Relaxed point defects in ZrGeO4 (I41/amd)

Each is one defect in a periodic cell, named by the atoms that it adds and removes. Nearby atoms may have rearranged, and its site needn't be the most stable one. Unless it was free, the lattice is the bulk crystal's, which may come from another functional.

O in place of one Ge atom (Ge11O49Zr12, charge -3, atomic moments summing to 0.9 μB), loosely relaxed in r2SCAN:
72
Lattice="6.7122 -6.7122 0 3.3561 -3.3561 9.4133 -3.3561 -10.0684 3.1378" pbc="T T T"
Ge 3.35 -5.013 0.808
Zr 0.01 -1.692 0.827
O 0.004 -3.772 1.149
O 6.045 -6.304 1.265
O 3.33 -10.454 2.027
O 3.347 -6.317 1.975
O 3.336 -3.761 2.03
Zr 3.352 -8.385 2.394
Ge 0.034 -5.043 2.372
O 5.453 -8.474 2.73
O -1.221 -8.245 2.682
O 1.278 -1.772 2.739
O 1.29 -8.33 2.754
O -1.249 -11.826 3.58
O 1.258 -11.773 3.57
O 5.454 -11.742 3.558
O 1.274 -5.038 3.606
Zr 3.356 -11.856 3.924
Ge -0.006 -8.365 3.937
Ge 6.716 -8.434 3.94
Zr 3.493 -5.01 3.967
O 3.356 -13.803 4.196
O 3.356 -9.649 4.295
O 3.377 -7.115 4.301
O 4.035 -16.373 4.409
O 0.003 -9.676 5.096
O 6.696 -7.17 5.142
O 6.694 -9.68 5.169
O 0.023 -7.108 5.152
Zr 0.016 -11.752 5.496
Zr 6.737 -11.748 5.513
Ge 3.338 -8.391 5.511
O 2.093 -11.733 5.852
O 4.642 -11.727 5.856
O 2.086 -4.974 5.932
O 4.627 -4.938 5.927
O 2.036 -15.131 6.742
O 4.65 -15.128 6.713
O 2.086 -8.363 6.729
O 4.615 -8.37 6.727
Ge 3.368 -11.745 7.055
Zr -0.158 -8.374 7.058
Zr 6.716 -8.338 7.082
Ge 3.368 -4.929 7.134
O 0.021 -12.974 7.433
O 6.695 -12.975 7.421
O -0.003 -10.469 7.414
O 6.714 -10.446 7.465
Zr 3.347 -15.11 8.266
O 3.36 -12.974 8.301
O 3.36 -10.455 8.253
O 3.359 -6.245 8.312
O 3.352 -3.708 8.413
Zr 3.337 -8.37 8.617
Ge -0.001 -11.714 8.661
Ge 6.703 -11.731 8.655
O 5.425 -15.03 8.999
O 5.424 -8.36 9.012
O 1.276 -8.343 9.002
O 7.922 -8.298 8.958
O 5.416 -18.446 9.828
O 1.279 -11.697 9.845
O 7.962 -11.825 9.87
O 5.439 -11.728 9.867
Ge 6.698 -15.02 10.178
Zr 3.339 -11.742 10.211
O 3.347 -16.353 10.535
O 3.385 -9.632 10.535
O 3.35 -13.722 10.696
O 6.701 -16.325 11.334
Ge 3.355 -15.102 11.745
Zr 6.711 -18.29 11.993

Zr in place of one O atom (Ge12O47Zr13, charge +2), loosely relaxed in r2SCAN:
72
Lattice="6.7122 -6.7122 0 3.3561 -3.3561 9.4133 -3.3561 -10.0684 3.1378" pbc="T T T"
Ge 3.082 -4.841 0.771
Zr 0.211 -1.979 0.789
O 0.045 -3.956 1.119
Zr 5.171 -6.53 1.24
O 3.085 -6.315 1.8
O 3.414 -10.462 2.041
O 3.237 -3.725 2.076
Zr 3.233 -8.452 2.396
Ge 0.035 -5.172 2.395
O 1.198 -8.47 2.715
O -1.299 -8.424 2.707
O 5.423 -8.384 2.654
O 1.288 -1.776 2.722
O -1.157 -11.786 3.581
O 1.322 -11.741 3.615
O 5.493 -11.727 3.596
O 1.304 -5.066 3.615
Ge -0.044 -8.383 3.936
Ge 6.695 -8.376 3.889
Zr 3.41 -11.737 3.969
Zr 3.381 -4.978 3.954
O 3.317 -7.081 4.224
O 3.534 -13.787 4.282
O 3.315 -9.624 4.277
O 6.688 -9.622 5.132
O 0.011 -7.107 5.135
O 6.687 -7.093 5.091
O -0.128 -9.62 5.185
Ge 3.759 -15.251 5.321
Zr 0.051 -11.696 5.537
Zr 6.743 -11.724 5.509
Ge 3.312 -8.336 5.458
O 2.117 -11.717 5.855
O 4.662 -11.714 5.878
O 4.635 -4.958 5.866
O 2.133 -4.88 5.911
O 2.002 -15.418 6.198
O 4.589 -8.382 6.645
O 2.068 -8.38 6.694
O 4.596 -14.883 6.826
Zr 6.653 -8.384 6.985
Ge 3.378 -11.779 7.067
Zr -0.016 -8.351 7.084
Ge 3.379 -4.9 7.153
O 0.077 -12.977 7.431
O 6.775 -12.98 7.389
O -0.052 -10.452 7.441
O 6.701 -10.433 7.466
O 3.426 -6.284 8.241
O 3.238 -13.035 8.283
O 3.376 -10.508 8.279
Ge 6.66 -11.755 8.621
Ge -0.04 -11.723 8.649
Zr 3.303 -8.445 8.553
O 3.276 -3.722 8.568
Zr 3.402 -15.094 8.67
O 5.382 -8.271 8.835
O 5.461 -15.038 9.012
O 1.262 -8.361 8.973
O 7.947 -8.386 9.205
O 5.413 -11.885 9.836
O 7.974 -11.779 9.822
O 5.419 -18.452 9.893
O 1.226 -11.739 9.866
Ge 6.735 -15.027 10.204
Zr 3.318 -11.795 10.188
O 3.46 -16.39 10.553
O 3.36 -13.876 10.557
O 3.369 -9.754 10.567
O 6.688 -16.283 11.413
Zr 6.733 -18.28 11.722
Ge 3.466 -15.127 11.774

Zr in place of one O atom (Ge12O47Zr13, charge +4), loosely relaxed in r2SCAN:
72
Lattice="6.7122 -6.7122 0 3.3561 -3.3561 9.4133 -3.3561 -10.0684 3.1378" pbc="T T T"
O 4.773 -5.244 0.114
Ge 3.128 -4.78 0.744
Zr 0.177 -1.973 0.705
O 0.036 -3.914 1.094
Zr 4.99 -6.44 1.872
O 3.01 -6.211 1.886
O 3.541 -10.541 1.998
O 3.321 -3.699 2.077
Zr 3.097 -8.649 2.384
Ge 0.018 -5.155 2.369
O 5.501 -8.278 2.645
O 1.277 -1.798 2.622
O 1.153 -8.527 2.706
O -1.308 -8.375 2.662
O -1.184 -11.88 3.531
O 5.461 -11.797 3.562
O 1.304 -11.658 3.581
O 1.247 -4.99 3.624
Ge 6.793 -8.411 3.886
Ge -0.086 -8.343 3.925
Zr 3.402 -11.824 3.966
O 3.36 -7.125 4.113
Zr 3.264 -4.899 4.057
O 3.575 -13.911 4.254
O 3.304 -9.677 4.252
O -0.338 -9.584 5.144
O 6.639 -9.648 5.099
O 0.083 -7.093 5.137
O 6.791 -7.11 5.056
Ge 3.926 -15.297 5.321
Ge 3.313 -8.341 5.403
Zr 0.05 -11.665 5.501
Zr 6.71 -11.732 5.525
O 4.64 -11.788 5.849
O 2.105 -11.736 5.829
O 4.612 -5.024 5.838
O 2.116 -4.88 5.906
O 2.066 -15.31 6.526
O 2.072 -8.424 6.647
O 4.575 -8.341 6.608
O 4.648 -14.793 6.821
Zr 6.619 -8.366 6.906
Ge 3.363 -11.795 7.046
Zr 0.018 -8.302 7.109
Ge 3.395 -4.946 7.123
O 0.005 -12.923 7.436
O -0.105 -10.419 7.396
O 6.665 -10.398 7.441
O 6.865 -12.932 7.455
O 3.435 -10.517 8.25
O 3.335 -6.315 8.243
O 3.19 -13.019 8.284
Zr 3.323 -8.474 8.533
O 3.438 -3.767 8.471
Zr 3.379 -15.08 8.613
Ge -0.08 -11.655 8.642
Ge 6.723 -11.66 8.654
O 5.46 -8.239 8.8
O 5.463 -15.012 9
O 1.284 -8.463 8.973
O 5.45 -11.908 9.849
O 1.206 -11.63 9.836
O 5.402 -18.493 9.921
O 7.996 -11.514 9.917
Zr 3.297 -11.789 10.141
Ge 6.73 -15.136 10.183
O 3.499 -16.401 10.531
O 3.303 -13.868 10.52
O 3.436 -9.73 10.534
O 6.574 -16.357 11.426
Zr 6.732 -18.367 11.689
Ge 3.45 -15.118 11.731

Zr in place of one O atom (Ge12O47Zr13, charge +6), loosely relaxed in r2SCAN:
72
Lattice="6.7122 -6.7122 0 3.3561 -3.3561 9.4133 -3.3561 -10.0684 3.1378" pbc="T T T"
Ge 3.116 -4.819 0.727
Zr 0.142 -2.036 0.727
O -0.099 -3.927 1.133
Zr 5.368 -6.15 1.584
O 3.346 -6.203 1.922
O 3.517 -10.417 1.974
O 3.302 -3.699 2.018
Zr 3.232 -8.408 2.373
Ge -0.023 -5.155 2.42
O -1.252 -8.337 2.646
O 5.534 -7.995 2.606
O 1.229 -1.809 2.633
O 1.229 -8.41 2.756
O -1.228 -11.805 3.525
O 1.293 -11.69 3.529
O 5.429 -11.815 3.63
O 1.26 -5.049 3.619
Zr 3.338 -11.574 3.852
Ge 6.736 -8.4 3.897
Ge -0.075 -8.365 3.956
Zr 3.31 -4.937 4.017
O 3.487 -9.579 4.224
O 3.302 -7.068 4.226
O 3.384 -14.616 4.318
O 6.577 -9.69 5.074
O -0.093 -9.649 5.117
O 6.691 -7.196 5.166
O -0.044 -7.13 5.197
Zr 6.772 -11.779 5.536
Zr -0.013 -11.666 5.479
Ge 3.323 -8.308 5.46
O 2.098 -11.504 5.744
O 4.414 -12.363 5.772
O 4.619 -5.003 5.885
O 2.112 -4.851 5.923
Ge 3.645 -14.117 6.039
O 2.059 -15.175 6.455
O 2.081 -8.493 6.686
O 4.573 -8.41 6.672
O 4.628 -15.334 6.774
Ge 3.245 -11.673 7.034
Zr 6.634 -8.444 6.978
Zr 0.003 -8.4 7.098
Ge 3.386 -4.913 7.153
O 0.09 -12.963 7.375
O -0.087 -10.475 7.383
O 6.547 -10.507 7.369
O 6.822 -13.001 7.473
O 3.185 -13.308 7.735
O 3.323 -6.313 8.242
O 3.511 -10.604 8.336
O 3.412 -3.72 8.537
Ge -0.025 -11.723 8.596
Zr 3.286 -8.462 8.551
Zr 3.385 -15.257 8.723
Ge 6.74 -11.703 8.653
O 5.377 -8.328 8.853
O 5.444 -15.036 9.032
O 1.259 -8.528 8.986
O 8.004 -8.558 9.228
O 1.298 -11.711 9.771
O 5.45 -18.498 9.863
O 5.488 -11.835 9.889
O 8.037 -11.458 9.879
Ge 6.728 -15.07 10.204
Zr 3.397 -11.736 10.285
O 3.343 -13.843 10.466
O 3.438 -16.424 10.584
O 3.45 -9.704 10.563
Zr 6.803 -18.328 11.545
O 6.675 -16.282 11.506
Ge 3.4 -15.082 11.722

Zr in place of one O atom (Ge12O47Zr13, charge -2), loosely relaxed in r2SCAN:
72
Lattice="6.7122 -6.7122 0 3.3561 -3.3561 9.4133 -3.3561 -10.0684 3.1378" pbc="T T T"
Zr 0.101 -1.966 0.778
Ge 2.244 -4.732 1.19
Zr 5.076 -6.339 1.296
O 3.013 -6.259 1.874
O 3.354 -10.446 1.99
O 3.514 -3.764 1.999
Ge 0.107 -4.958 2.262
Zr 3.26 -8.415 2.372
O 1.202 -8.455 2.707
O -1.305 -8.425 2.699
O 5.444 -8.293 2.687
O 1.28 -1.944 2.695
O -1.158 -11.911 3.605
O 1.343 -11.671 3.585
O 5.562 -11.669 3.551
O 1.283 -5.097 3.684
Zr 3.481 -11.76 3.92
Ge -0.059 -8.399 3.921
Ge 6.741 -8.38 3.915
Zr 3.425 -5.058 3.961
O 3.31 -7.159 4.175
O 3.508 -13.768 4.316
O 3.399 -9.659 4.271
O 6.876 -7.078 5.067
O -0.077 -9.666 5.151
O 6.713 -9.621 5.159
O -0.031 -7.153 5.157
Ge 3.792 -15.255 5.366
Ge 3.392 -8.363 5.442
Zr 0.084 -11.791 5.504
Zr 6.852 -11.746 5.466
O 4.738 -5.253 5.616
O 2.198 -5.114 5.849
O 4.706 -11.763 5.867
O 2.141 -11.69 5.854
O 2.039 -15.359 6.264
O 2.105 -8.378 6.64
O 4.659 -8.322 6.634
O 4.617 -14.778 6.877
Ge 3.572 -4.668 7.031
Ge 3.42 -11.76 7.055
Zr -0.026 -8.403 7.071
Zr 6.742 -8.398 7.164
O 0.102 -13.032 7.441
O -0.136 -10.525 7.371
O 6.738 -10.502 7.413
O 6.853 -13.047 7.451
O 3.431 -10.454 8.227
O 3.454 -6.207 8.226
O 3.219 -12.997 8.293
Zr 3.281 -8.323 8.488
Ge -0.009 -11.751 8.63
Ge 6.663 -11.766 8.616
Zr 3.42 -15.092 8.658
O 1.223 -8.629 8.829
O 5.402 -8.357 8.852
O 5.515 -15.039 9.048
O 7.951 -8.472 9.031
O 3.25 -3.547 9.275
O 5.379 -11.842 9.799
O 1.258 -11.627 9.818
O 5.447 -18.472 9.854
O 7.901 -11.68 9.883
Ge 6.854 -15.051 10.189
Zr 3.298 -11.718 10.194
O 2.652 -7.252 10.414
O 3.489 -16.372 10.551
O 3.297 -13.867 10.556
O 3.293 -9.707 10.56
O 6.793 -16.279 11.431
Zr 6.626 -18.356 11.754
Ge 3.446 -15.122 11.78

Zr in place of one O atom (Ge12O47Zr13, charge -4), loosely relaxed in r2SCAN:
72
Lattice="6.7122 -6.7122 0 3.3561 -3.3561 9.4133 -3.3561 -10.0684 3.1378" pbc="T T T"
Ge 3.428 -4.097 0.558
Zr 0.163 -1.791 0.863
O -0.059 -3.865 1.144
Zr 5.067 -5.967 1.362
O 3.463 -10.473 2.049
O 3.183 -6.418 2.055
O 2.759 -3.602 2.169
Ge 0.002 -5.186 2.329
Zr 3.104 -8.427 2.484
O -1.304 -8.346 2.456
O 5.367 -8.28 2.661
O 1.065 -8.5 2.811
O 1.232 -1.715 2.799
O 5.388 -11.953 3.482
O 1.358 -11.579 3.583
O 1.169 -5.116 3.625
O -1.187 -11.326 3.746
Ge 6.6 -8.423 3.903
Zr 3.3 -5.065 3.903
Zr 3.331 -11.933 3.952
O 3.241 -14.24 4.089
Ge -0.36 -8.515 4.056
O 3.183 -7.216 4.307
O 3.409 -9.759 4.368
O 6.587 -9.717 5.09
O 6.642 -7.139 5.051
Ge 4.212 -15.566 5.185
O 0.111 -7.137 5.205
O 0.465 -9.602 5.265
Zr 6.788 -11.833 5.524
Zr 0.033 -11.657 5.526
Ge 3.293 -8.448 5.531
O 4.636 -5.198 5.716
O 4.626 -12.003 5.807
O 2.128 -11.915 5.851
O 2.106 -4.99 5.889
O 1.818 -15.172 6.402
O 4.627 -8.346 6.67
O 4.647 -14.897 6.829
O 2.17 -8.278 6.861
Zr 6.709 -8.439 7.007
Ge 3.517 -4.563 7.035
Ge 3.407 -11.843 7.063
Zr 0.055 -8.312 7.123
O 0.18 -13.021 7.401
O 6.449 -10.551 7.355
O -0.085 -10.428 7.351
O 6.871 -12.98 7.53
O 3.457 -10.474 8.155
O 3.272 -13.034 8.348
O 3.562 -5.989 8.343
Ge 0.047 -11.719 8.505
Zr 3.34 -15.157 8.612
O 8.021 -8.813 8.612
Zr 3.477 -8.367 8.611
Ge 6.683 -11.667 8.687
O 5.491 -8.307 8.91
O 5.498 -14.988 8.995
O 1.314 -8.437 9.043
O 9.965 -10.08 9.428
O 5.423 -18.411 9.593
O 1.313 -11.482 9.669
O 5.411 -11.906 9.891
O 7.931 -11.518 9.908
Ge 6.729 -15.055 10.223
O 3.592 -16.412 10.333
Zr 3.333 -11.885 10.256
O 3.488 -9.729 10.465
O 3.241 -14.022 10.624
Zr 6.696 -18.476 11.411
O 6.56 -16.358 11.397
Ge 3.343 -15.415 11.868

Zr in place of one O atom (Ge12O47Zr13, charge +3, atomic moments summing to 0.8 μB), loosely relaxed in r2SCAN:
72
Lattice="6.7122 -6.7122 0 3.3561 -3.3561 9.4133 -3.3561 -10.0684 3.1378" pbc="T T T"
Ge 3.095 -4.843 0.774
Zr 0.221 -2.004 0.763
O 0.05 -3.953 1.121
Zr 5.182 -6.536 1.279
O 3.142 -6.336 1.801
O 3.438 -10.47 2.045
O 3.219 -3.733 2.081
Zr 3.175 -8.502 2.418
Ge 0.037 -5.178 2.395
O 1.182 -8.468 2.723
O -1.297 -8.421 2.686
O 5.405 -8.303 2.658
O 1.26 -1.758 2.697
O -1.159 -11.808 3.573
O 1.325 -11.738 3.617
O 5.489 -11.732 3.589
O 1.303 -5.079 3.615
Ge -0.066 -8.381 3.943
Ge 6.688 -8.365 3.89
Zr 3.414 -11.748 3.978
Zr 3.371 -4.978 3.972
O 3.514 -13.817 4.248
O 3.3 -7.089 4.219
O 3.303 -9.63 4.279
O 6.673 -9.62 5.119
O -0.005 -7.107 5.14
O 6.691 -7.087 5.094
O -0.155 -9.622 5.18
Ge 3.758 -15.215 5.355
Zr 0.048 -11.695 5.535
Zr 6.74 -11.724 5.51
Ge 3.309 -8.334 5.46
O 2.113 -11.73 5.853
O 4.653 -11.738 5.869
O 4.634 -4.957 5.867
O 2.13 -4.873 5.91
O 1.999 -15.402 6.205
O 4.586 -8.379 6.646
O 2.067 -8.39 6.696
O 4.596 -14.859 6.846
Zr 6.647 -8.386 6.967
Ge 3.373 -11.788 7.065
Zr -0.009 -8.342 7.088
Ge 3.377 -4.896 7.148
O 0.063 -12.972 7.423
O 6.787 -12.971 7.399
O -0.067 -10.446 7.428
O 6.691 -10.428 7.461
O 3.424 -6.281 8.24
O 3.228 -13.034 8.292
O 3.395 -10.514 8.274
Zr 3.313 -8.457 8.547
Ge -0.056 -11.715 8.633
Ge 6.657 -11.741 8.625
O 3.291 -3.713 8.566
Zr 3.406 -15.091 8.688
O 5.407 -8.276 8.836
O 5.47 -15.028 9.015
O 1.278 -8.363 8.972
O 7.999 -8.441 9.26
O 1.223 -11.704 9.844
O 7.967 -11.739 9.842
O 5.423 -18.456 9.898
O 5.419 -11.898 9.851
Ge 6.749 -15.025 10.195
Zr 3.321 -11.796 10.172
O 3.48 -16.399 10.561
O 3.359 -13.875 10.564
O 3.386 -9.754 10.559
O 6.695 -16.285 11.401
Zr 6.775 -18.264 11.666
Ge 3.473 -15.131 11.774

Zr in place of one O atom (Ge12O47Zr13, charge +1, atomic moments summing to 0.8 μB), loosely relaxed in r2SCAN:
72
Lattice="6.7122 -6.7122 0 3.3561 -3.3561 9.4133 -3.3561 -10.0684 3.1378" pbc="T T T"
O 6.652 -6.771 0.032
Zr 0.176 -1.973 0.727
Ge 3.076 -4.854 0.756
O -0.069 -3.955 1.081
Zr 5.223 -6.442 1.523
O 3.093 -6.297 1.83
O 3.45 -10.502 2.023
O 3.242 -3.729 2.053
Zr 3.209 -8.514 2.374
Ge -0.011 -5.176 2.352
O -1.279 -8.392 2.643
O 1.188 -8.523 2.688
O 5.424 -8.331 2.701
O 1.28 -1.819 2.672
O -1.159 -11.846 3.567
O 5.462 -11.785 3.574
O 1.313 -11.72 3.58
O 1.256 -5.042 3.552
Ge -0.06 -8.405 3.911
Ge 6.743 -8.393 3.886
Zr 3.401 -11.82 3.971
Zr 3.346 -5.031 3.965
O 3.261 -7.167 4.132
O 3.495 -13.928 4.248
O 3.313 -9.688 4.276
O 6.684 -9.643 5.118
O -0.017 -7.135 5.119
O 6.805 -7.105 5.071
O -0.133 -9.636 5.165
Ge 3.305 -8.359 5.419
Ge 3.899 -15.241 5.455
Zr 6.799 -11.758 5.481
Zr 0.042 -11.722 5.511
O 4.654 -5.207 5.678
O 2.11 -11.757 5.842
O 2.137 -5.095 5.785
O 4.663 -11.784 5.866
O 2.012 -15.303 6.363
O 4.596 -8.332 6.594
O 2.068 -8.372 6.669
O 4.633 -14.631 6.925
Zr 6.649 -8.38 6.959
Ge 3.459 -4.634 7.02
Ge 3.381 -11.761 7.057
Zr -0.009 -8.342 7.117
O 0.048 -12.998 7.439
O 6.854 -12.978 7.421
O -0.109 -10.464 7.401
O 6.735 -10.432 7.438
O 3.417 -10.448 8.221
O 3.395 -6.155 8.224
O 3.143 -12.976 8.309
Zr 3.3 -8.345 8.503
Zr 3.336 -15.077 8.63
Ge -0.051 -11.722 8.628
Ge 6.714 -11.724 8.627
O 5.382 -8.25 8.814
O 5.463 -15.088 9.033
O 1.261 -8.422 8.964
O 7.966 -8.464 9.276
O 5.418 -11.895 9.801
O 1.228 -11.548 9.818
O 5.413 -18.458 9.888
O 7.948 -11.683 9.909
Zr 3.318 -11.77 10.148
Ge 6.735 -15.098 10.212
O 3.469 -16.407 10.541
O 3.284 -13.885 10.524
O 3.439 -9.75 10.527
O 6.671 -16.322 11.458
Zr 6.74 -18.377 11.656
Ge 3.442 -15.133 11.745

Zr in place of one O atom (Ge12O47Zr13, charge +5, atomic moments summing to 0.7 μB), loosely relaxed in r2SCAN:
72
Lattice="6.7122 -6.7122 0 3.3561 -3.3561 9.4133 -3.3561 -10.0684 3.1378" pbc="T T T"
Ge 3.061 -4.836 0.74
Zr 0.059 -1.986 0.655
O -0.058 -3.847 1.21
Zr 5.285 -6.075 1.751
O 3.19 -6.216 1.916
O 3.516 -10.425 2.038
O 3.212 -3.725 2.066
Zr 3.181 -8.419 2.381
Ge -0.01 -5.183 2.371
O -1.231 -8.1 2.513
O 5.413 -8.113 2.639
O 1.202 -8.515 2.726
O 1.255 -1.471 2.725
O -1.256 -11.942 3.556
O 5.429 -11.928 3.568
O 1.266 -11.63 3.595
O 1.219 -5.038 3.62
Ge -0.095 -8.212 3.847
Ge 6.62 -8.379 3.909
Zr 3.397 -11.59 3.97
Zr 3.282 -4.942 4.047
O 3.652 -15.157 4.232
O 3.176 -7.083 4.222
O 3.383 -9.588 4.272
O -0.483 -9.68 4.837
O 6.583 -9.669 5.052
O 6.686 -7.118 5.114
O 0.069 -7.159 5.224
Ge 4.551 -16.219 5.473
Zr 0.11 -11.774 5.469
Zr 6.723 -11.736 5.507
Ge 3.258 -8.297 5.476
O 2.147 -11.799 5.787
O 4.629 -11.843 5.794
O 4.598 -5.031 5.871
O 2.09 -4.85 5.909
O 1.962 -15.265 6.611
O 4.549 -8.305 6.641
O 2.028 -8.501 6.716
O 4.703 -15.125 6.826
Zr 6.615 -8.319 6.944
Ge 3.394 -11.837 7.032
Ge 3.365 -4.946 7.115
O -0.021 -10.386 7.265
Zr 0.04 -8.207 7.29
O 0.006 -12.917 7.384
O 6.642 -10.357 7.395
O 6.843 -12.877 7.503
O 3.425 -10.539 8.213
O 3.22 -6.318 8.241
O 3.32 -13.061 8.264
O 3.468 -3.743 8.431
Ge -0.066 -11.606 8.539
Zr 3.333 -15.105 8.629
Zr 3.3 -8.501 8.556
Ge 6.751 -11.555 8.661
O 5.375 -8.217 8.812
O 5.45 -15.016 9.095
O 1.256 -8.467 9.096
O 8.026 -8.415 9.359
O 1.234 -11.61 9.731
O 5.414 -18.401 9.821
O 5.498 -11.792 9.87
O 8.053 -11.363 9.868
Zr 3.361 -11.767 10.116
Ge 6.692 -15.103 10.318
O 3.562 -9.672 10.467
O 3.459 -16.356 10.552
O 3.244 -13.823 10.554
Zr 6.782 -18.379 11.529
O 6.598 -16.311 11.619
Ge 3.379 -15.08 11.758

Zr in place of one O atom (Ge12O47Zr13, charge -1, atomic moments summing to 0.8 μB), loosely relaxed in r2SCAN:
72
Lattice="6.7122 -6.7122 0 3.3561 -3.3561 9.4133 -3.3561 -10.0684 3.1378" pbc="T T T"
O 6.664 -6.826 0.052
Zr 0.104 -1.973 0.788
Ge 2.229 -4.733 1.198
Zr 5.045 -6.216 1.317
O 3.016 -6.28 1.869
O 3.39 -10.471 1.997
O 3.541 -3.802 1.981
Ge 0.098 -4.978 2.269
Zr 3.247 -8.456 2.377
O -1.289 -8.414 2.657
O 1.207 -8.448 2.705
O 5.46 -8.202 2.655
O 1.265 -1.946 2.684
O 5.544 -11.726 3.548
O -1.159 -11.95 3.604
O 1.349 -11.688 3.579
O 1.271 -5.097 3.688
Zr 3.475 -11.833 3.934
Ge -0.065 -8.402 3.913
Ge 6.731 -8.361 3.909
Zr 3.414 -5.064 3.998
O 3.314 -7.176 4.172
O 3.432 -13.915 4.262
O 3.409 -9.69 4.265
O -0.068 -9.677 5.127
O 6.666 -9.618 5.137
O 6.864 -7.066 5.069
O -0.04 -7.16 5.156
Ge 3.39 -8.388 5.435
Ge 3.851 -15.283 5.453
Zr 0.088 -11.802 5.484
Zr 6.832 -11.751 5.464
O 4.706 -5.201 5.685
O 2.144 -11.728 5.845
O 4.685 -11.833 5.85
O 2.186 -5.096 5.852
O 2.039 -15.339 6.335
O 2.109 -8.379 6.642
O 4.646 -8.302 6.64
O 4.625 -14.683 6.931
Ge 3.415 -11.775 7.058
Zr -0.014 -8.384 7.079
Zr 6.731 -8.395 7.133
Ge 3.518 -4.629 7.05
O -0.137 -10.507 7.331
O 0.092 -13.027 7.414
O 6.702 -10.496 7.396
O 6.887 -13.031 7.463
O 3.458 -10.449 8.208
O 3.193 -12.979 8.323
O 3.443 -6.153 8.253
Zr 3.294 -8.328 8.48
Ge -0.012 -11.73 8.579
Ge 6.674 -11.744 8.619
Zr 3.409 -15.08 8.681
O 1.235 -8.618 8.837
O 5.422 -8.338 8.851
O 8.009 -8.507 8.987
O 5.513 -15.057 9.06
O 5.445 -18.462 9.802
O 5.395 -11.874 9.807
O 1.253 -11.593 9.778
O 7.902 -11.584 9.896
Ge 6.851 -15.077 10.193
Zr 3.314 -11.717 10.182
O 2.674 -7.235 10.433
O 3.496 -16.378 10.547
O 3.296 -9.701 10.533
O 3.282 -13.868 10.573
O 6.792 -16.318 11.429
Zr 6.687 -18.4 11.625
Ge 3.447 -15.138 11.781

Zr in place of one O atom (Ge12O47Zr13, charge -3, atomic moments summing to 0.8 μB), loosely relaxed in r2SCAN:
72
Lattice="6.7122 -6.7122 0 3.3561 -3.3561 9.4133 -3.3561 -10.0684 3.1378" pbc="T T T"
Ge 3.369 -4.058 0.391
Zr 0.125 -1.794 0.844
O -0.067 -3.86 1.144
Zr 5.132 -5.983 1.452
O 3.472 -10.456 2.04
O 3.221 -6.394 2.057
O 3.039 -3.721 2.129
Ge 0.002 -5.177 2.334
Zr 3.108 -8.416 2.467
O -1.297 -8.272 2.459
O 5.378 -8.221 2.681
O 1.25 -1.891 2.747
O 1.072 -8.509 2.795
O 5.4 -11.95 3.5
O 1.353 -11.576 3.572
O 1.195 -5.068 3.603
O -1.199 -11.383 3.701
Ge 6.643 -8.446 3.882
Zr 3.326 -5.096 3.922
Zr 3.348 -11.885 3.963
Ge -0.316 -8.503 4.045
O 3.242 -14.26 4.144
O 3.155 -7.227 4.295
O 3.399 -9.758 4.355
O 6.787 -7.173 5.042
O 6.557 -9.717 5.09
Ge 4.278 -15.585 5.167
O 0.137 -7.138 5.197
O 0.458 -9.628 5.278
Zr 6.808 -11.83 5.516
Zr 0.048 -11.67 5.527
Ge 3.27 -8.452 5.522
O 4.627 -5.254 5.721
O 2.133 -11.911 5.843
O 4.644 -11.948 5.824
O 2.12 -5.02 5.868
O 1.92 -15.246 6.504
O 4.612 -8.344 6.648
O 4.669 -14.889 6.801
O 2.151 -8.298 6.857
Zr 6.664 -8.424 6.97
Ge 3.52 -4.591 7.035
Ge 3.406 -11.832 7.063
Zr 0.043 -8.326 7.138
O 0.142 -13.032 7.402
O -0.169 -10.463 7.366
O 6.603 -10.508 7.38
O 6.828 -12.981 7.525
O 3.442 -10.475 8.169
O 3.253 -13.033 8.33
O 3.514 -6.032 8.342
Zr 3.304 -15.156 8.538
Ge -0.019 -11.749 8.533
Zr 3.422 -8.353 8.613
Ge 6.696 -11.672 8.689
O 7.937 -8.546 8.81
O 5.45 -8.361 8.909
O 5.46 -15.023 9.003
O 1.281 -8.441 9.042
O 9.892 -10.055 9.381
O 5.409 -18.521 9.707
O 1.271 -11.485 9.673
O 5.406 -11.865 9.879
O 7.93 -11.541 9.928
Ge 6.698 -15.046 10.227
Zr 3.322 -11.849 10.225
O 3.464 -16.39 10.327
O 3.47 -9.711 10.462
O 3.246 -13.972 10.6
O 6.544 -16.329 11.428
Zr 6.727 -18.424 11.462
Ge 3.358 -15.33 11.822
